Relaxed structures from a DFT study of Ti on In's site next to interstitial O in In2O3 (Ia-3)

They can include metastable forms and reference structures, such as a clean host or a free molecule. Learned potentials proposed many of the starting structures, and made any amorphous part.

A periodic cell (In63O97Ti, charge -1), relaxed in DD-r2SCAN (23.2% exact exchange):
161
Lattice="-10.079 0 10.079 -10.079 0 -10.079 0 -10.079 -10.079" pbc="T T T"
O -8.855 -9 -16.566
O -11.603 -8.895 -16.34
In -10.075 -7.566 -15.455
In -7.527 -9.759 -15.086
O -13.527 -8.881 -14.04
O -8.979 -8.524 -13.899
O -11.18 -6.596 -13.926
O -6.214 -8.97 -13.549
In -4.678 -10.065 -12.585
In -12.597 -7.559 -12.601
In -7.561 -7.562 -12.599
In -10.419 -5.035 -12.592
O -11.271 -8.973 -11.637
O -8.897 -6.155 -11.641
O -14.017 -8.511 -11.284
O -3.923 -8.508 -11.273
O -6.145 -6.601 -11.277
O -11.178 -3.48 -11.251
O -8.521 -8.895 -11.18
O -11.642 -6.222 -11.182
In -10.085 -7.568 -10.425
In -12.608 -9.734 -10.083
In -2.508 -9.668 -10.076
In -7.562 -5.406 -10.088
In -12.601 -4.692 -10.071
In -15.13 -7.555 -9.751
In -5.042 -7.551 -9.737
In -10.065 -2.539 -9.709
O -19.389 -9.135 -9.165
O -1.398 -8.053 -9.176
O -16.62 -8.887 -8.973
O -6.599 -8.894 -8.988
O -13.583 -6.22 -8.981
O -3.565 -6.166 -8.969
O -8.515 -3.934 -8.962
O -11.197 -8.521 -8.898
O -8.991 -6.633 -8.893
O -14.01 -3.47 -8.885
O -11.619 -1.093 -8.948
O -13.92 -8.974 -8.527
O -3.876 -8.956 -8.506
O -16.352 -6.153 -8.529
O -6.254 -6.148 -8.516
O -11.277 -3.916 -8.513
O -8.893 -1.369 -8.377
In -17.695 -7.625 -7.604
In -12.611 -7.558 -7.569
In -7.566 -7.57 -7.571
In -2.561 -7.498 -7.562
In -9.736 -5.055 -7.561
In -14.799 -5.045 -7.565
In -4.714 -5.019 -7.568
In -12.593 -2.492 -7.56
In -10.308 -0.035 -7.561
In -7.509 -2.604 -7.528
O -8.89 -8.99 -6.632
O -11.28 -6.144 -6.62
O -1.199 -6.126 -6.566
O -6.216 -3.966 -6.552
O -16.313 -3.936 -6.597
O -13.931 -1.102 -6.598
O -11.643 -8.89 -6.161
O -16.215 -8.529 -6.228
O -6.143 -8.52 -6.246
O -14.016 -6.592 -6.237
O -3.946 -6.569 -6.217
O -18.609 -6.241 -6.18
O -13.565 -3.848 -6.152
O -8.974 -3.535 -6.18
O -11.181 -1.57 -6.21
O -8.52 -6.248 -6.15
O -3.482 -3.837 -6.136
O -6.566 -1.213 -6.112
In -10.088 -7.562 -5.409
In -15.116 -2.52 -5.378
In -5.024 -2.518 -5.35
In -7.556 -9.738 -5.06
In -12.577 -0.329 -5.068
In -12.598 -5.376 -5.037
In -2.52 -5.362 -5.026
In -17.648 -4.707 -5.045
In -7.577 -4.717 -5.014
In -15.109 -7.557 -4.699
In -5.029 -7.565 -4.709
In -10.084 -2.545 -4.678
O -13.533 -8.877 -3.911
O -8.961 -8.519 -3.928
O -11.183 -6.6 -3.881
O -16.687 -6.23 -3.938
O -6.58 -6.222 -3.943
O -11.635 -3.856 -3.918
O -1.556 -3.836 -3.916
O -16.236 -3.477 -3.855
O -14.009 -1.542 -3.86
O -8.518 -1.212 -3.92
O -6.144 -3.485 -3.832
O -3.918 -1.549 -3.829
O -6.203 -8.968 -3.523
O -13.939 -6.14 -3.492
O -3.845 -6.139 -3.478
O -18.969 -3.928 -3.474
O -11.266 -1.097 -3.486
O -8.887 -3.975 -3.423
In -7.564 -7.527 -2.573
In -9.705 -10.052 -2.54
In -12.554 -7.532 -2.486
In -10.424 -5.084 -2.465
In -15.461 -5.028 -2.524
In -5.368 -5.031 -2.509
In -17.638 -2.5 -2.495
In -12.603 -2.513 -2.521
In -7.558 -2.528 -2.503
In -2.498 -2.495 -2.496
In -14.794 0 -2.523
In -9.738 -0.006 -2.515
O -13.956 -3.897 -1.561
O -3.842 -3.914 -1.552
O -6.214 -1.104 -1.556
O -11.139 -8.902 -1.499
O -8.957 -6.274 -1.465
O -16.327 -1.086 -1.538
O -8.434 -8.868 -1.279
O -6.14 -6.574 -1.206
O -11.691 -6.159 -1.159
O -11.191 -3.443 -1.184
O -8.966 -1.555 -1.181
O -19.066 -1.542 -1.156
O -16.688 -3.855 -1.107
O -6.598 -3.848 -1.09
O -13.566 -1.171 -1.113
O -3.458 -1.165 -1.084
In -15.147 -2.486 -0.339
In -5.032 -2.508 -0.338
Ti -9.926 -7.831 -0.121
In -7.592 -5.395 -0.02
In -12.615 -4.695 -0.014
In -7.56 -0.346 0.001
In -17.76 -0.287 0.087
In -10.088 -2.521 0.344
O -9.051 -6.581 1.147
O -8.532 -3.858 1.105
O -11.64 -1.182 1.109
O -14.028 -3.442 1.192
O -6.15 -1.562 1.189
O -16.248 -1.544 1.205
O -11.287 -3.928 1.563
O -8.894 -1.118 1.556
In -9.761 -5.041 2.511
In -12.605 -2.51 2.521
In -7.565 -2.53 2.516
In -15.453 -0.006 2.525
In -10.428 -0.002 2.51
In -5.384 0 2.513
O -13.917 -1.095 3.499
O -8.978 -3.489 3.854
O -11.18 -1.556 3.859
O -6.597 -1.195 3.924
In -12.589 -0.329 5.048
In -10.072 -2.514 5.388
O -8.512 -1.192 6.144
O -11.257 -1.083 6.609

A periodic cell (In63O97Ti, charge +2, net moment 1 μB), relaxed in r2SCAN:
161
Lattice="-10.1569 0 10.1569 -10.1569 0 -10.1569 0 -10.1569 -10.1569" pbc="T T T"
In -10.497 -10.155 -17.778
O -8.95 -9.04 -16.811
O -11.722 -8.949 -16.355
In -10.154 -7.612 -15.592
In -7.622 -9.824 -15.251
O -13.644 -8.957 -14.097
O -9.043 -8.585 -14.031
O -11.274 -6.657 -14.031
O -6.274 -9.058 -13.673
In -9.823 -10.135 -12.697
In -12.678 -7.615 -12.687
In -7.58 -7.623 -12.738
In -10.516 -5.061 -12.725
O -9.001 -6.253 -11.73
O -11.263 -8.954 -11.564
O -14.093 -8.589 -11.356
O -3.968 -8.586 -11.367
O -6.213 -6.644 -11.36
O -11.275 -3.537 -11.35
O -8.645 -8.818 -11.247
O -11.565 -6.33 -11.238
Ti -10.013 -7.507 -10.653
In -12.759 -9.863 -10.201
In -2.54 -9.813 -10.157
In -7.578 -5.405 -10.159
In -12.675 -4.759 -10.145
In -15.232 -7.603 -9.825
In -5.077 -7.62 -9.823
In -10.161 -2.541 -9.817
O -6.674 -8.954 -9.052
O -11.364 -8.007 -9.146
O -9.114 -6.693 -9.138
O -16.767 -8.963 -9.046
O -10.293 -8.802 -9.032
O -1.121 -8.586 -8.96
O -13.648 -6.294 -9.027
O -3.526 -6.266 -9.042
O -8.603 -3.931 -9.035
O -14.107 -3.509 -8.963
O -11.723 -1.199 -9.043
O -13.976 -9.05 -8.593
O -3.894 -9.034 -8.598
O -16.422 -6.191 -8.596
O -6.307 -6.209 -8.589
O -11.358 -3.963 -8.584
O -8.959 -1.135 -8.587
In -17.764 -7.612 -7.62
In -7.611 -7.641 -7.62
In -2.541 -7.615 -7.623
In -9.849 -5.076 -7.616
In -4.746 -5.087 -7.614
In -14.897 -5.046 -7.636
In -7.627 -2.552 -7.616
In -12.693 -2.527 -7.616
In -12.845 -7.614 -7.466
O -1.2 -6.179 -6.653
O -6.29 -3.976 -6.655
O -8.937 -9.063 -6.609
O -11.385 -6.229 -6.648
O -16.425 -3.964 -6.645
O -14.03 -1.108 -6.647
O -11.711 -9.013 -6.283
O -16.334 -8.595 -6.282
O -6.185 -8.587 -6.279
O -3.964 -6.651 -6.275
O -8.611 -6.286 -6.275
O -9.056 -3.524 -6.272
O -11.266 -1.561 -6.265
O -14.187 -6.593 -6.232
O -18.74 -6.274 -6.194
O -13.656 -3.872 -6.195
O -3.527 -3.883 -6.195
O -6.655 -1.21 -6.198
In -10.159 -7.625 -5.421
In -15.228 -2.533 -5.421
In -5.092 -2.548 -5.42
In -7.586 -9.821 -5.053
In -12.703 -5.393 -5.051
In -2.549 -5.425 -5.086
In -17.77 -4.732 -5.087
In -7.63 -4.741 -5.087
In -12.691 -0.333 -5.084
In -15.249 -7.624 -4.713
In -5.071 -7.614 -4.731
In -10.152 -2.525 -4.728
O -13.652 -8.951 -3.983
O -16.804 -6.27 -3.963
O -6.66 -6.278 -3.982
O -11.715 -3.866 -3.954
O -1.584 -3.89 -3.956
O -8.594 -1.186 -3.95
O -9.043 -8.587 -3.881
O -11.272 -6.641 -3.892
O -16.352 -3.506 -3.885
O -6.202 -3.511 -3.881
O -14.113 -1.568 -3.884
O -3.974 -1.577 -3.874
O -6.267 -9.031 -3.505
O -14.035 -6.196 -3.497
O -3.871 -6.2 -3.49
O -19.102 -3.989 -3.486
O -8.957 -3.952 -3.503
O -11.367 -1.075 -3.478
In -14.899 -0.009 -2.561
In -12.689 -7.613 -2.534
In -7.622 -7.613 -2.538
In -15.57 -5.067 -2.55
In -10.491 -5.071 -2.53
In -5.426 -5.074 -2.545
In -17.769 -2.529 -2.544
In -12.697 -2.546 -2.549
In -7.614 -2.526 -2.537
In -2.55 -2.547 -2.527
In -4.73 -0.005 -2.535
O -11.356 -9.035 -1.568
O -8.957 -6.195 -1.569
O -14.038 -3.96 -1.569
O -3.866 -3.993 -1.554
O -16.428 -1.114 -1.571
O -6.292 -1.09 -1.562
O -6.187 -6.647 -1.209
O -11.267 -3.483 -1.192
O -19.198 -1.579 -1.197
O -9.042 -1.494 -1.181
O -8.583 -8.962 -1.112
O -11.721 -6.262 -1.115
O -16.812 -3.881 -1.127
O -6.648 -3.869 -1.118
O -13.676 -1.22 -1.128
O -3.513 -1.203 -1.113
In -10.155 -7.616 -0.338
In -15.25 -2.549 -0.348
In -5.076 -2.541 -0.341
In -7.618 -5.421 -0.005
In -12.695 -4.728 0
In -17.775 -0.344 0.001
In -7.623 -0.326 0.006
In -10.15 -2.524 0.342
O -8.591 -3.885 1.109
O -9.036 -6.648 1.202
O -14.129 -3.505 1.192
O -16.358 -1.58 1.195
O -6.186 -1.56 1.194
O -11.696 -1.067 1.169
O -11.359 -3.908 1.569
O -8.931 -1.162 1.593
In -9.815 -5.066 2.538
In -7.583 -2.566 2.533
In -12.735 -2.54 2.531
In -15.585 -0.013 2.534
In -5.416 -0.004 2.541
In -10.397 -0.213 2.752
O -14.045 -1.112 3.508
O -9.036 -3.499 3.89
O -11.324 -1.666 3.946
O -6.64 -1.2 3.965
In -12.718 -0.364 5.098
In -10.148 -2.573 5.468
O -8.593 -1.201 6.196
O -11.358 -1.124 6.66
In -9.817 0.001 7.626

A periodic cell (In63O97Ti, charge +1), relaxed in r2SCAN:
161
Lattice="-10.1569 0 10.1569 -10.1569 0 -10.1569 0 -10.1569 -10.1569" pbc="T T T"
In -10.501 -10.154 -17.779
O -8.955 -9.041 -16.812
O -11.726 -8.952 -16.356
In -10.155 -7.615 -15.591
In -7.619 -9.819 -15.248
O -13.65 -8.955 -14.108
O -9.033 -8.586 -14.043
O -11.27 -6.647 -14.04
O -6.272 -9.049 -13.668
In -14.886 -10.154 -12.703
In -9.819 -10.136 -12.705
In -12.671 -7.612 -12.693
In -7.596 -7.617 -12.723
In -10.499 -5.08 -12.705
O -11.272 -8.957 -11.673
O -9.004 -6.273 -11.705
O -14.094 -8.578 -11.356
O -3.97 -8.587 -11.364
O -6.205 -6.64 -11.36
O -11.271 -3.532 -11.351
O -8.633 -8.837 -11.247
O -11.575 -6.329 -11.228
Ti -10.052 -7.571 -10.57
In -12.704 -9.814 -10.187
In -2.545 -9.813 -10.157
In -7.604 -5.411 -10.165
In -12.67 -4.763 -10.151
In -15.232 -7.613 -9.819
In -5.087 -7.62 -9.82
In -10.158 -2.54 -9.815
O -10.275 -8.939 -9.168
O -11.462 -8.093 -9.225
O -6.674 -8.96 -9.052
O -9.122 -6.657 -9.102
O -16.784 -8.961 -9.044
O -1.126 -8.585 -8.961
O -13.664 -6.28 -9.037
O -3.529 -6.27 -9.043
O -8.595 -3.904 -9.038
O -14.109 -3.509 -8.964
O -11.726 -1.197 -9.046
O -14.004 -9.043 -8.582
O -3.896 -9.036 -8.596
O -16.428 -6.192 -8.592
O -6.315 -6.211 -8.59
O -11.358 -3.961 -8.585
O -8.96 -1.124 -8.587
In -17.768 -7.615 -7.62
In -7.652 -7.649 -7.642
In -2.545 -7.616 -7.622
In -14.895 -5.055 -7.633
In -9.839 -5.084 -7.631
In -4.753 -5.089 -7.617
In -12.696 -2.53 -7.619
In -7.625 -2.547 -7.617
In -12.791 -7.598 -7.521
O -1.2 -6.186 -6.655
O -6.287 -3.972 -6.652
O -8.936 -9.068 -6.595
O -11.374 -6.208 -6.635
O -16.424 -3.969 -6.642
O -14.032 -1.108 -6.649
O -11.709 -8.997 -6.285
O -16.341 -8.591 -6.278
O -6.193 -8.583 -6.285
O -3.964 -6.648 -6.276
O -8.606 -6.286 -6.258
O -9.053 -3.523 -6.275
O -11.268 -1.565 -6.272
O -14.163 -6.609 -6.247
O -18.741 -6.276 -6.194
O -13.659 -3.873 -6.194
O -3.523 -3.884 -6.195
O -6.653 -1.205 -6.198
In -10.157 -7.625 -5.421
In -15.227 -2.534 -5.419
In -5.088 -2.546 -5.419
In -7.591 -9.819 -5.056
In -12.7 -5.401 -5.058
In -2.543 -5.421 -5.084
In -17.771 -4.735 -5.082
In -7.629 -4.743 -5.088
In -12.693 -0.337 -5.083
In -15.243 -7.621 -4.721
In -5.074 -7.617 -4.737
In -10.154 -2.532 -4.733
O -13.65 -8.955 -3.982
O -16.804 -6.271 -3.961
O -6.657 -6.277 -3.977
O -11.72 -3.871 -3.952
O -1.572 -3.89 -3.952
O -8.59 -1.19 -3.955
O -9.045 -8.585 -3.871
O -11.273 -6.648 -3.885
O -16.349 -3.507 -3.883
O -6.201 -3.511 -3.881
O -14.115 -1.566 -3.879
O -3.968 -1.576 -3.875
O -6.266 -9.033 -3.503
O -14.037 -6.195 -3.499
O -3.871 -6.198 -3.496
O -19.101 -3.988 -3.483
O -8.959 -3.957 -3.505
O -11.36 -1.093 -3.497
In -12.692 -7.616 -2.535
In -7.621 -7.615 -2.537
In -15.571 -5.068 -2.543
In -10.497 -5.074 -2.532
In -5.424 -5.077 -2.544
In -17.765 -2.531 -2.539
In -12.693 -2.535 -2.541
In -7.617 -2.53 -2.537
In -2.544 -2.548 -2.531
In -4.732 -0.006 -2.538
O -11.358 -9.038 -1.567
O -8.96 -6.195 -1.569
O -14.036 -3.953 -1.569
O -3.867 -3.989 -1.558
O -16.423 -1.11 -1.569
O -6.293 -1.095 -1.562
O -6.191 -6.649 -1.205
O -11.268 -3.491 -1.191
O -19.196 -1.576 -1.196
O -9.049 -1.512 -1.188
O -8.585 -8.961 -1.11
O -11.726 -6.266 -1.113
O -16.808 -3.879 -1.121
O -6.648 -3.873 -1.118
O -13.657 -1.195 -1.119
O -3.513 -1.203 -1.116
In -10.157 -7.618 -0.34
In -15.238 -2.535 -0.345
In -5.077 -2.54 -0.341
In -7.618 -5.425 -0.004
In -12.699 -4.73 0.003
In -17.774 -0.344 0.003
In -7.641 -0.327 0.005
In -10.16 -2.526 0.347
O -8.592 -3.894 1.109
O -9.04 -6.653 1.201
O -14.133 -3.511 1.195
O -16.354 -1.574 1.198
O -6.187 -1.562 1.194
O -11.732 -1.121 1.164
O -11.36 -3.931 1.571
O -8.927 -1.182 1.592
In -9.815 -5.072 2.537
In -7.585 -2.57 2.535
In -12.727 -2.538 2.533
In -15.578 -0.005 2.536
In -5.424 -0.002 2.542
In -10.41 -0.157 2.679
O -14.044 -1.115 3.516
O -9.035 -3.509 3.892
O -11.3 -1.636 3.928
O -6.64 -1.204 3.968
In -12.705 -0.357 5.085
In -10.148 -2.566 5.458
O -8.588 -1.203 6.2
O -11.356 -1.12 6.657
In -9.815 0.001 7.625

A periodic cell (In63O97Ti, charge -1), relaxed in r2SCAN:
161
Lattice="-10.1569 0 10.1569 -10.1569 0 -10.1569 0 -10.1569 -10.1569" pbc="T T T"
O -8.925 -9.067 -16.698
O -11.695 -8.964 -16.468
In -10.153 -7.624 -15.576
In -7.585 -9.833 -15.203
O -13.632 -8.951 -14.146
O -9.046 -8.589 -14.009
O -11.269 -6.648 -14.036
O -6.26 -9.037 -13.652
In -4.713 -10.143 -12.682
In -12.695 -7.617 -12.698
In -7.619 -7.62 -12.696
In -10.5 -5.074 -12.69
O -11.356 -9.041 -11.729
O -8.967 -6.204 -11.733
O -14.124 -8.576 -11.37
O -3.952 -8.572 -11.359
O -6.194 -6.653 -11.362
O -8.586 -8.965 -11.269
O -11.733 -6.269 -11.27
O -11.267 -3.506 -11.338
In -10.163 -7.627 -10.507
In -12.706 -9.809 -10.161
In -2.527 -9.744 -10.156
In -7.62 -5.449 -10.166
In -12.699 -4.727 -10.149
In -15.247 -7.613 -9.825
In -5.082 -7.61 -9.811
In -10.143 -2.559 -9.785
O -1.411 -8.112 -9.25
O -19.541 -9.211 -9.237
O -6.651 -8.965 -9.056
O -16.751 -8.956 -9.04
O -11.285 -8.586 -8.968
O -9.058 -6.685 -8.963
O -13.687 -6.266 -9.048
O -3.59 -6.214 -9.037
O -8.579 -3.965 -9.031
O -14.117 -3.495 -8.956
O -11.709 -1.102 -9.017
O -14.029 -9.041 -8.592
O -3.905 -9.026 -8.572
O -16.477 -6.201 -8.594
O -6.3 -6.198 -8.581
O -11.363 -3.945 -8.578
O -8.963 -1.381 -8.441
In -17.829 -7.68 -7.661
In -12.708 -7.617 -7.627
In -7.625 -7.629 -7.63
In -2.581 -7.557 -7.62
In -14.912 -5.083 -7.624
In -9.811 -5.095 -7.62
In -4.75 -5.057 -7.627
In -7.566 -2.625 -7.587
In -12.691 -2.511 -7.619
In -10.389 -0.035 -7.62
O -8.961 -9.058 -6.684
O -11.365 -6.193 -6.671
O -14.04 -1.112 -6.65
O -1.207 -6.176 -6.62
O -16.437 -3.964 -6.649
O -6.263 -3.996 -6.603
O -16.342 -8.593 -6.274
O -6.192 -8.585 -6.293
O -14.122 -6.644 -6.283
O -3.975 -6.621 -6.264
O -11.268 -1.582 -6.258
O -11.734 -8.961 -6.21
O -18.752 -6.287 -6.228
O -8.584 -6.295 -6.199
O -13.667 -3.879 -6.201
O -3.508 -3.868 -6.186
O -9.042 -3.561 -6.228
O -6.619 -1.221 -6.163
In -10.167 -7.621 -5.452
In -15.233 -2.54 -5.42
In -5.063 -2.537 -5.393
In -7.615 -9.812 -5.099
In -12.694 -5.418 -5.075
In -2.54 -5.405 -5.065
In -7.637 -4.753 -5.052
In -17.784 -4.742 -5.083
In -12.674 -0.332 -5.107
In -15.225 -7.616 -4.734
In -5.069 -7.624 -4.744
In -10.161 -2.565 -4.713
O -9.03 -8.584 -3.958
O -16.816 -6.276 -3.967
O -6.632 -6.269 -3.972
O -13.635 -8.947 -3.939
O -11.27 -6.651 -3.91
O -11.725 -3.887 -3.946
O -1.57 -3.868 -3.945
O -16.363 -3.501 -3.885
O -6.193 -3.511 -3.865
O -14.115 -1.555 -3.891
O -3.948 -1.562 -3.861
O -8.583 -1.219 -3.949
O -6.252 -9.036 -3.548
O -14.047 -6.19 -3.516
O -3.877 -6.189 -3.504
O -19.117 -3.956 -3.499
O -11.352 -1.107 -3.512
O -8.957 -4.003 -3.449
In -9.782 -10.129 -2.56
In -7.624 -7.584 -2.593
In -12.65 -7.59 -2.504
In -15.581 -5.067 -2.544
In -10.503 -5.123 -2.483
In -5.411 -5.07 -2.529
In -17.775 -2.518 -2.513
In -12.7 -2.532 -2.541
In -7.616 -2.547 -2.523
In -2.518 -2.515 -2.516
In -14.908 0 -2.543
In -9.812 -0.006 -2.535
O -14.064 -3.927 -1.574
O -3.874 -3.943 -1.566
O -6.261 -1.113 -1.569
O -11.228 -8.971 -1.512
O -9.028 -6.325 -1.476
O -16.453 -1.093 -1.549
O -8.502 -8.935 -1.287
O -6.19 -6.627 -1.214
O -11.772 -6.211 -1.161
O -11.279 -3.47 -1.191
O -19.213 -1.554 -1.165
O -9.034 -1.569 -1.19
O -16.818 -3.885 -1.117
O -6.65 -3.879 -1.101
O -13.67 -1.179 -1.124
O -3.484 -1.173 -1.095
In -15.264 -2.505 -0.342
In -5.071 -2.528 -0.342
Ti -10.004 -7.889 -0.12
In -7.652 -5.438 -0.021
In -12.711 -4.733 -0.015
In -7.619 -0.349 0.001
In -17.898 -0.289 0.088
In -10.166 -2.54 0.347
O -8.597 -3.889 1.116
O -11.732 -1.19 1.118
O -9.119 -6.634 1.157
O -14.133 -3.469 1.199
O -16.375 -1.557 1.213
O -6.199 -1.576 1.197
O -11.372 -3.957 1.576
O -8.965 -1.128 1.569
In -9.835 -5.079 2.531
In -12.702 -2.53 2.54
In -7.623 -2.549 2.536
In -15.573 -0.006 2.545
In -10.509 -0.002 2.529
In -5.426 -0.001 2.532
O -14.026 -1.106 3.524
O -9.046 -3.514 3.885
O -11.268 -1.569 3.89
O -6.649 -1.203 3.953
In -12.687 -0.332 5.087
In -10.15 -2.533 5.43
O -8.577 -1.199 6.194
O -11.344 -1.094 6.66
